Relaxed structures: P-3m1 La2O3(0001) on F-43m BAs(110)

5 cells of La2O3(0001) on 4 of BAs(110), with [1-100] along [1-10]; the film is strained by −0.5% and −2.5% in the plane and +2.1% along its normal. The learned potential PET-MAD placed the film on the substrate, for up to three pairs of terminations. DFT then relaxed up to 6 Å on each side of the interface, with the rest of the substrate held and the rest of the film rigid, and the same atoms of each slab alone.

The interface (56 As, 56 B, 30 La and 45 O atoms), relaxed in r2SCAN+rVV10:
187
Lattice="-6.7606 0 0 -3.3803 -9.5609 0 0 0 56" pbc="T T F"
As -6.764 -8.444 7.497
As -3.384 -8.444 7.497
As -6.764 -3.664 7.497
As -3.384 -3.664 7.497
B -8.454 -7.442 8.024
B -5.073 -7.442 8.024
B -5.073 -2.662 8.024
B -1.693 -2.662 8.024
As -8.451 -5.95 9.338
As -5.071 -5.95 9.338
B -6.762 -4.785 9.323
B -3.381 -4.785 9.323
As -5.071 -1.169 9.338
As -1.69 -1.169 9.338
B -3.381 -0.005 9.323
B -0.001 -0.005 9.323
As -6.758 -8.373 11.024
As -3.378 -8.373 11.024
B -8.448 -7.178 11.041
B -5.068 -7.178 11.041
As -6.758 -3.592 11.024
As -3.378 -3.592 11.024
B -5.068 -2.397 11.041
B -1.688 -2.397 11.041
As -8.451 -5.976 12.717
As -5.07 -5.976 12.717
B -6.761 -4.78 12.717
B -3.38 -4.78 12.717
As -5.07 -1.195 12.717
As -1.69 -1.195 12.717
B -3.38 0 12.717
B 0 0 12.717
As -6.761 -8.366 14.407
As -3.38 -8.366 14.407
B -8.451 -7.171 14.407
B -5.07 -7.171 14.407
As -6.761 -3.585 14.407
As -3.38 -3.585 14.407
B -5.07 -2.39 14.407
B -1.69 -2.39 14.407
As -8.451 -5.976 16.097
As -5.07 -5.976 16.097
B -6.761 -4.78 16.097
B -3.38 -4.78 16.097
As -5.07 -1.195 16.097
As -1.69 -1.195 16.097
B -3.38 0 16.097
B 0 0 16.097
As -6.761 -8.366 17.787
As -3.38 -8.366 17.787
B -8.451 -7.171 17.787
B -5.07 -7.171 17.787
As -6.761 -3.585 17.787
As -3.38 -3.585 17.787
B -5.07 -2.39 17.787
B -1.69 -2.39 17.787
As -8.451 -5.976 19.477
As -5.07 -5.976 19.477
B -6.761 -4.78 19.477
B -3.38 -4.78 19.477
As -5.07 -1.195 19.477
As -1.69 -1.195 19.477
B -3.38 0 19.477
B 0 0 19.477
As -6.761 -8.366 21.167
As -3.38 -8.366 21.167
B -8.451 -7.171 21.167
B -5.07 -7.171 21.167
As -6.761 -3.585 21.167
As -3.38 -3.585 21.167
B -5.07 -2.39 21.167
B -1.69 -2.39 21.167
As -8.451 -5.976 22.857
As -5.07 -5.976 22.857
B -6.761 -4.78 22.857
B -3.38 -4.78 22.857
As -5.07 -1.195 22.857
As -1.69 -1.195 22.857
B -3.38 0 22.857
B 0 0 22.857
As -6.761 -8.366 24.548
As -3.38 -8.366 24.548
B -8.451 -7.171 24.548
B -5.07 -7.171 24.548
As -6.761 -3.585 24.548
As -3.38 -3.585 24.548
B -5.07 -2.39 24.548
B -1.69 -2.39 24.548
As -8.445 -5.965 26.221
As -5.081 -5.964 26.224
B -3.38 -4.787 26.217
As -5.069 -1.209 26.231
As -1.694 -1.214 26.249
B -6.762 -0.041 26.195
B -6.765 -4.767 26.265
B -3.383 -0.011 26.254
As -3.382 -8.341 27.847
B -5.079 -7.207 27.845
B -8.45 -7.193 27.851
As -3.39 -3.552 27.931
B -5.095 -2.403 27.906
B -1.665 -2.405 27.95
As -6.772 -8.377 27.962
As -6.751 -3.617 28.02
B -3.406 -5.067 29.221
B -6.777 -0.232 29.197
As -5.052 -6.167 29.636
As -8.493 -6.07 29.596
As -5.113 -1.238 29.631
As -1.698 -1.203 29.705
B -6.797 -9.467 29.762
B -6.731 -4.898 29.759
O -6.817 -8.793 31.039
O -6.659 -4.431 31.107
O -3.224 -3.047 31.949
La -4.563 -8.6 32.221
La -7.771 -6.785 32.44
La -4.438 -4.816 32.389
La -1.01 -2.829 32.42
La -4.358 -1.072 32.534
O -3.28 -6.821 32.692
O -6.65 -0.785 32.696
O -5.794 -6.737 33.73
O -8.257 -8.584 33.929
O -1.72 -4.76 33.906
O -5.427 -3.126 33.87
O -2.334 -0.905 33.855
La -3.016 -6.739 35.362
La -3.106 -2.925 35.449
La -6.475 -0.989 35.37
La -6.487 -8.648 35.466
La -6.507 -4.822 35.455
O -4.165 -8.63 36.009
O -4.204 -4.872 36.051
O -7.641 -2.847 36.101
O -4.296 -1.058 36.128
O -7.652 -6.718 36.197
O -6.47 -8.649 37.918
O -3.09 -6.737 37.918
O -6.47 -4.825 37.918
O -3.09 -2.913 37.918
O -6.47 -1.001 37.918
La -4.238 -8.649 38.601
La -7.619 -6.736 38.601
La -4.239 -4.824 38.601
La -7.619 -2.912 38.601
La -4.238 -1 38.601
O -8.73 -8.651 40.133
O -5.349 -6.739 40.133
O -1.969 -4.827 40.133
O -5.349 -2.915 40.133
O -1.969 -1.002 40.133
La -6.462 -8.648 41.663
La -3.082 -6.736 41.663
La -6.462 -4.824 41.663
La -3.082 -2.911 41.663
La -6.462 -0.999 41.663
O -4.232 -8.649 42.346
O -7.612 -6.736 42.346
O -4.232 -4.824 42.346
O -7.612 -2.912 42.346
O -4.232 -1 42.346
O -6.457 -8.649 44.113
O -3.077 -6.736 44.113
O -6.457 -4.824 44.113
O -3.077 -2.912 44.113
O -6.457 -1 44.113
La -4.229 -8.65 44.809
La -7.609 -6.738 44.809
La -4.229 -4.826 44.809
La -7.609 -2.913 44.809
La -4.229 -1.001 44.809
O -8.701 -8.646 46.336
O -5.32 -6.734 46.336
O -1.94 -4.822 46.336
O -5.32 -2.91 46.336
O -1.94 -0.997 46.336
La -6.414 -8.649 47.894
La -3.034 -6.737 47.894
La -6.414 -4.825 47.894
La -3.034 -2.913 47.894
La -6.414 -1.001 47.894
O -4.177 -8.649 48.561
O -7.557 -6.737 48.561
O -4.177 -4.825 48.561
O -7.557 -2.912 48.561
O -4.177 -1 48.561

The strained slab of P-3m1 La2O3(0001) alone (30 La and 45 O atoms), relaxed in r2SCAN+rVV10:
75
Lattice="-6.7606 0 0 -3.3803 -9.5609 0 0 0 30.24" pbc="T T F"
O -6.536 -8.673 6.721
O -3.155 -6.761 6.723
O -6.536 -4.849 6.726
O -3.156 -2.937 6.719
O -6.537 -1.025 6.722
La -4.305 -8.673 7.371
La -7.684 -6.763 7.374
La -4.303 -4.848 7.372
La -7.686 -2.937 7.372
La -4.305 -1.026 7.371
O -8.762 -8.673 8.912
O -5.383 -6.764 8.914
O -2.006 -4.847 8.914
O -5.38 -2.935 8.913
O -2.003 -1.026 8.913
La -6.483 -8.674 10.436
La -3.104 -6.762 10.436
La -6.484 -4.849 10.437
La -3.103 -2.937 10.436
La -6.483 -1.025 10.436
O -4.251 -8.674 11.123
O -7.632 -6.761 11.122
O -4.252 -4.85 11.123
O -7.631 -2.937 11.123
O -4.251 -1.025 11.124
O -6.475 -8.674 12.91
O -3.095 -6.762 12.91
O -6.475 -4.85 12.91
O -3.095 -2.938 12.91
O -6.475 -1.025 12.91
La -4.244 -8.673 13.594
La -7.624 -6.761 13.594
La -4.244 -4.849 13.594
La -7.624 -2.937 13.594
La -4.244 -1.024 13.594
O -8.735 -8.676 15.125
O -5.354 -6.764 15.125
O -1.974 -4.851 15.125
O -5.354 -2.939 15.125
O -1.974 -1.027 15.125
La -6.467 -8.673 16.655
La -3.087 -6.761 16.655
La -6.467 -4.848 16.655
La -3.087 -2.936 16.655
La -6.467 -1.024 16.655
O -4.237 -8.673 17.338
O -7.617 -6.761 17.338
O -4.237 -4.849 17.338
O -7.617 -2.937 17.338
O -4.237 -1.025 17.338
O -6.463 -8.673 19.105
O -3.082 -6.761 19.105
O -6.463 -4.849 19.105
O -3.082 -2.937 19.105
O -6.463 -1.024 19.105
La -4.234 -8.675 19.801
La -7.615 -6.762 19.801
La -4.234 -4.85 19.801
La -7.615 -2.938 19.801
La -4.234 -1.026 19.801
O -8.706 -8.671 21.328
O -5.325 -6.759 21.328
O -1.945 -4.846 21.328
O -5.325 -2.934 21.328
O -1.945 -1.022 21.328
La -6.419 -8.674 22.887
La -3.039 -6.762 22.887
La -6.419 -4.85 22.887
La -3.039 -2.938 22.887
La -6.419 -1.025 22.887
O -4.182 -8.674 23.553
O -7.562 -6.761 23.553
O -4.182 -4.849 23.553
O -7.562 -2.937 23.553
O -4.182 -1.025 23.553
